Relaxed surfaces of Cs2GeSn (I-4c2)

Miller indices refer to the conventional cell with roughly a = 11.9 Å, c = 19.4 Å. A slab's termination, or an adsorbate's site, needn't be the most stable one. Unless it was free, the lattice is the bulk crystal's, which may come from another functional.

A (112) slab (32 Cs, 16 Ge and 16 Sn atoms), relaxed in r2SCAN with the first 20 atoms held:
64
Lattice="12.8859 0 0 0 16.8736 0 0 0 29.1341" pbc="T T F"
Cs 9.017 7.549 12.308
Sn 6.976 14.079 12.342
Ge 12.75 8.153 12.928
Cs 11.499 4.218 12.98
Sn 6.292 4.597 13.132
Cs 4.972 8.437 13.077
Cs 1.169 11.672 13.567
Cs 7.73 0.888 13.793
Cs 3.681 1.971 14.567
Cs 10.124 10.556 14.567
Cs 10.124 14.755 14.567
Cs 3.681 14.902 14.567
Cs 12.518 0.888 15.341
Cs 6.193 11.672 15.568
Sn 1.07 4.597 16.002
Cs 2.39 8.437 16.057
Cs 8.749 4.218 16.154
Ge 7.498 8.153 16.206
Cs 11.231 7.549 16.827
Sn 0.386 14.079 16.792
Cs 2.61 3.162 8.832
Cs 9.469 9.1 8.754
Cs 11.361 3.039 9.217
Cs 4.641 9.314 9.199
Sn 6.493 13.059 9.545
Cs 1.533 12.533 9.641
Cs 8.242 0.045 9.673
Ge 0.011 16.589 9.792
Sn 5.846 5.604 10.353
Cs 3.77 16.038 10.428
Ge 12.408 7.293 10.519
Cs 10.506 13.548 10.538
Sn 5.546 2.726 10.987
Sn 8.182 3.951 10.96
Ge 1.533 8.801 11.084
Ge 12.066 9.8 11.071
Ge 0.818 1.307 11.677
Sn 7.446 11.225 11.657
Ge 11.346 0.287 11.789
Sn 4.72 12.304 11.805
Cs 2.331 5.378 12.243
Ge 0.507 15.659 12.158
Cs 4.977 5.216 16.678
Ge 6.976 15.494 16.865
Ge 9.016 0.144 17.248
Sn 2.663 12.345 17.294
Ge 6.651 1.139 17.369
Sn 12.828 11.248 17.543
Ge 5.727 8.635 18.029
Sn 12.085 3.92 18.209
Ge 8.051 9.685 18.209
Sn 1.979 2.983 18.339
Ge 7.77 7.144 18.564
Sn 1.338 5.836 18.717
Cs 9.807 13.46 18.681
Cs 3.746 16.338 18.843
Ge 7.475 16.409 19.226
Cs 12.076 0.083 19.454
Cs 5.833 12.669 19.455
Sn 0.955 13.168 19.578
Cs 8.7 2.866 19.87
Cs 2.598 9.573 19.914
Cs 10.769 8.802 20.375
Cs 4.761 5.673 20.471

A (100) slab (32 Cs, 16 Ge and 16 Sn atoms), relaxed in r2SCAN with the first 24 atoms held:
64
Lattice="11.9314 0 0 0 19.48 0 0 0 28.1776" pbc="T T F"
Ge 11.241 8.828 12.198
Ge 0.69 18.568 12.198
Sn 6.705 5.904 12.381
Sn 5.227 15.644 12.381
Cs 10.537 4.87 12.5
Cs 1.394 14.61 12.5
Cs 4.481 0 12.591
Cs 7.45 9.74 12.591
Cs 2.916 7.424 12.766
Cs 9.015 17.164 12.766
Cs 1.66 2.316 14.022
Cs 10.272 12.056 14.022
Cs 7.626 2.316 14.156
Cs 4.306 12.056 14.156
Cs 8.882 7.424 15.412
Cs 3.05 17.164 15.412
Cs 10.447 0 15.587
Cs 1.485 9.74 15.587
Cs 4.572 4.87 15.678
Cs 7.36 14.61 15.678
Sn 0.739 5.904 15.797
Sn 11.192 15.644 15.797
Ge 5.275 8.828 15.979
Ge 6.656 18.568 15.979
Cs 3.492 3.012 8.515
Cs 8.439 12.752 8.515
Cs 10.66 2.673 8.754
Cs 1.271 12.413 8.754
Cs 9.13 7.475 9.434
Cs 2.802 17.215 9.434
Cs 4.076 9.639 9.492
Cs 7.856 19.379 9.492
Sn 5.299 6.061 9.809
Sn 6.632 15.801 9.809
Ge 0.566 8.955 9.97
Ge 11.365 18.695 9.97
Sn 7.179 3.841 10.261
Sn 4.753 13.581 10.261
Ge 1.206 0.992 10.579
Ge 10.725 10.732 10.579
Sn 4.655 3.961 11.826
Sn 7.276 13.701 11.826
Ge 10.88 0.917 11.852
Ge 1.052 10.658 11.852
Ge 4.914 0.917 16.326
Ge 7.017 10.658 16.326
Sn 10.621 3.961 16.351
Sn 1.311 13.701 16.351
Ge 7.172 0.992 17.598
Ge 4.76 10.732 17.598
Sn 1.213 3.841 17.916
Sn 10.718 13.581 17.916
Ge 6.532 8.955 18.208
Ge 5.399 18.695 18.208
Sn 11.265 6.061 18.369
Sn 0.666 15.801 18.369
Cs 3.164 7.475 18.744
Cs 10.041 9.639 18.686
Cs 8.768 17.215 18.744
Cs 1.89 19.379 18.686
Cs 4.695 2.673 19.424
Cs 7.237 12.413 19.424
Cs 9.458 3.012 19.662
Cs 2.473 12.752 19.662

A (112) slab (32 Cs, 16 Ge and 16 Sn atoms), relaxed in r2SCAN with the first 24 atoms held:
64
Lattice="12.8859 0 0 0 16.8736 0 0 0 28.3604" pbc="T T F"
Ge 4.01 8.721 11.734
Sn 0.11 2.794 11.769
Sn 10.253 3.84 11.778
Ge 6.399 9.697 11.761
Ge 6.027 7.176 12.19
Cs 7.856 13.638 12.224
Sn 12.5 5.642 12.342
Cs 1.654 15.985 12.308
Ge 5.388 16.589 12.928
Cs 4.137 12.655 12.98
Cs 10.496 0 13.077
Sn 11.816 13.034 13.132
Cs 6.693 3.236 13.567
Cs 0.367 9.325 13.793
Cs 2.762 2.119 14.567
Cs 2.762 6.318 14.567
Cs 9.205 6.465 14.567
Cs 9.205 10.408 14.567
Cs 5.156 9.325 15.341
Cs 11.717 3.236 15.568
Sn 6.594 13.034 16.002
Cs 7.914 0 16.057
Cs 1.387 12.655 16.154
Ge 0.136 16.589 16.206
Cs 12.488 12.787 7.256
Cs 6.237 16.372 7.571
Cs 8.015 11.051 8.657
Cs 1.842 0.952 8.789
Cs 10.27 0.969 9.217
Cs 4.074 11.489 9.261
Sn 12.099 4.565 9.556
Cs 7.077 4.231 9.654
Cs 0.917 8.434 9.702
Ge 5.642 8.138 9.813
Sn 11.377 14.194 10.456
Cs 3.18 5.099 10.582
Cs 9.38 7.581 10.56
Ge 4.99 15.541 10.647
Sn 11.052 11.269 10.842
Ge 4.764 1.238 10.88
Sn 0.827 12.437 10.94
Ge 7.082 0.179 11.044
Ge 12.532 7.011 16.783
Sn 5.983 5.704 16.877
Sn 8.263 3.885 17.215
Ge 1.666 8.588 17.175
Ge 12.157 9.51 17.318
Sn 5.537 2.834 17.437
Cs 10.503 13.377 17.536
Ge 11.133 0.24 17.762
Ge 0.673 1.304 18.14
Sn 4.634 12.27 18.065
Cs 3.764 16.169 18.087
Sn 7.334 11.137 18.199
Cs 2.524 4.841 18.804
Sn 6.937 13.948 18.814
Ge 0.174 15.828 18.792
Cs 9.283 7.795 18.894
Ge 0.171 7.901 19.14
Cs 11.35 4.122 19.504
Cs 4.648 8.461 19.498
Sn 6.609 4.603 19.562
Cs 8.101 0.842 20.001
Cs 1.173 11.295 19.962

A (110) slab (32 Cs, 16 Ge and 16 Sn atoms), relaxed in r2SCAN with the first 32 atoms held:
64
Lattice="12.8859 0 0 -1.8383 12.7541 0 0 0 33.4008" pbc="T T F"
Cs 8.286 9.566 12.537
Cs 9.205 3.189 12.684
Ge 12.011 0.382 13.395
Ge 6.399 5.995 13.395
Cs 5.156 2.415 13.767
Cs 0.367 3.962 13.767
Ge 1.514 0.356 14.371
Ge 4.01 6.021 14.371
Cs 0.552 8.075 14.655
Cs 3.134 11.056 14.655
Ge 5.66 7.927 14.939
Ge 10.911 11.205 14.939
Cs 9.393 7.306 15.544
Cs 7.178 11.825 15.544
Ge 12.383 0.812 15.916
Ge 6.027 5.565 15.916
Cs 9.205 3.189 16.627
Cs 2.762 3.189 16.774
Sn 5.91 0.963 17.45
Sn -0.386 5.414 17.45
Cs 3.191 7.222 17.891
Cs 0.494 11.909 17.891
Sn -0.768 8.13 18.495
Sn 4.454 11.001 18.495
Cs 6.911 7.979 18.874
Cs 9.66 11.153 18.874
Sn 8.157 0.399 19.252
Sn 10.253 5.978 19.252
Cs 11.717 2.188 19.857
Cs 6.693 4.189 19.857
Sn 5.414 0.39 20.298
Sn 0.11 5.987 20.298
Cs 1.843 9.566 7.893
Sn 11.465 7.483 9.074
Sn 5.106 11.648 9.074
Cs 10.195 0.768 9.424
Cs 8.215 5.609 9.424
Sn 6.476 1.693 9.89
Sn 11.934 4.684 9.89
Cs 1.421 1.62 10.624
Cs 4.103 4.757 10.624
Sn 0.885 6.807 10.779
Sn 2.8 12.324 10.779
Cs 4.302 8.667 11.603
Cs -0.617 10.464 11.603
Sn 11.055 6.686 11.91
Sn 5.516 12.445 11.91
Cs 2.762 3.189 21.175
Cs 1.843 9.566 21.336
Ge 4.882 6.773 21.779
Ge -1.196 12.358 21.779
Cs 10.602 8.807 22.048
Cs 5.969 10.324 22.048
Ge 7.328 6.84 22.586
Ge 9.243 12.292 22.586
Cs 7.971 1.628 23.113
Cs 10.439 4.749 23.113
Ge 12.642 1.413 23.431
Ge 5.768 4.964 23.431
Cs 3.195 0.517 24.186
Cs 2.329 5.86 24.186
Ge 5.451 7.381 24.241
Ge 11.12 11.75 24.241
Cs 8.286 9.566 25.424

A (001) slab (32 Cs, 16 Ge and 16 Sn atoms), relaxed in r2SCAN with the first 36 atoms held:
64
Lattice="11.9314 0 0 0 11.9314 0 0 0 35.86" pbc="T T F"
Cs 2.916 1.66 12.823
Cs 8.882 4.306 12.823
Cs 3.05 7.626 12.823
Cs 9.015 10.272 12.823
Sn 6.705 1.275 14.343
Sn 0.739 4.691 14.343
Sn 11.192 7.24 14.343
Sn 5.227 10.657 14.343
Cs 10.537 1.394 15.376
Cs 4.572 4.572 15.376
Cs 7.36 7.36 15.376
Cs 1.394 10.537 15.376
Sn 4.691 0.739 16.41
Sn 10.657 5.227 16.41
Sn 1.275 6.705 16.41
Sn 7.24 11.192 16.41
Cs 1.66 2.916 17.93
Cs 7.626 3.05 17.93
Cs 4.306 8.882 17.93
Cs 10.272 9.015 17.93
Ge 10.839 0.69 19.335
Ge 4.874 5.275 19.335
Ge 7.058 6.656 19.335
Ge 1.092 11.241 19.335
Cs 4.481 1.485 20.246
Cs 10.447 4.481 20.246
Cs 1.485 7.45 20.246
Cs 7.45 10.447 20.246
Ge 0.69 1.092 21.158
Ge 6.656 4.874 21.158
Ge 5.275 7.058 21.158
Ge 11.241 10.839 21.158
Cs 9.015 1.66 22.563
Cs 3.05 4.306 22.563
Cs 8.882 7.626 22.563
Cs 2.916 10.272 22.563
Cs 10.25 2.443 8.141
Cs 1.681 9.488 8.141
Ge 1.087 0.71 9.606
Ge 10.844 11.221 9.606
Ge 7.03 5.297 9.737
Ge 4.901 6.634 9.737
Cs 1.91 4.374 10.271
Cs 10.021 7.558 10.271
Cs 6.954 1.758 10.546
Cs 4.977 10.173 10.546
Ge 11.248 1.097 11.424
Ge 0.683 10.834 11.424
Ge 5.301 4.875 11.612
Ge 6.63 7.057 11.612
Sn 11.191 4.708 24.026
Sn 0.74 7.223 24.026
Sn 5.206 1.257 24.188
Sn 6.725 10.674 24.188
Cs 1.236 1.507 24.826
Cs 10.695 10.424 24.826
Cs 7.494 4.49 24.984
Cs 4.437 7.441 24.984
Sn 1.243 5.209 26.157
Sn 10.688 6.723 26.157
Sn 7.233 0.792 26.272
Sn 4.698 11.139 26.272
Cs 4.087 2.643 27.805
Cs 7.844 9.288 27.805
